Relaxed surfaces of Si6Al3Mg (Pmma)

Miller indices refer to the conventional cell with roughly a = 4.0 Å, b = 3.9 Å, c = 24.5 Å. A slab's termination, or an adsorbate's site, needn't be the most stable one. Unless it was free, the lattice is the bulk crystal's, which may come from another functional.

A (001) slab (12 Al, 4 Mg and 24 Si atoms), relaxed in r2SCAN with the first 22 atoms held:
40
Lattice="5.5632 0 0 0.0507 5.563 0 0 0 36.9333" pbc="T T F"
Al 3.483 0.695 11.489
Al 0.727 3.477 11.489
Si 4.887 2.086 13.163
Si 2.131 4.868 13.163
Si 0.702 0.695 14.538
Si 3.509 3.477 14.538
Si 2.105 2.086 15.869
Si 4.912 4.868 15.869
Si 3.483 0.695 17.213
Si 0.727 3.477 17.213
Si 4.887 2.086 18.546
Si 2.131 4.868 18.546
Si 0.702 0.695 19.891
Si 3.509 3.477 19.891
Si 2.105 2.086 21.222
Si 4.912 4.868 21.222
Si 3.483 0.695 22.567
Si 0.727 3.477 22.567
Si 4.887 2.086 23.9
Si 2.131 4.868 23.9
Si 0.702 0.695 25.244
Si 3.509 3.477 25.244
Al 0.702 0.695 7.235
Al 3.483 0.695 7.221
Al 0.727 3.477 7.221
Al 3.509 3.477 7.235
Al 4.887 2.086 9.224
Al 2.131 4.867 9.224
Al 2.105 2.086 9.3
Al 4.912 4.868 9.3
Mg 0.702 0.695 11.347
Mg 3.509 3.477 11.347
Si 2.08 2.061 26.576
Si 4.937 4.892 26.576
Si 3.483 0.695 27.939
Si 0.727 3.477 27.939
Al 4.574 2.401 29.458
Al 2.443 4.552 29.458
Mg 1.756 1.74 30.104
Mg 5.262 5.214 30.104
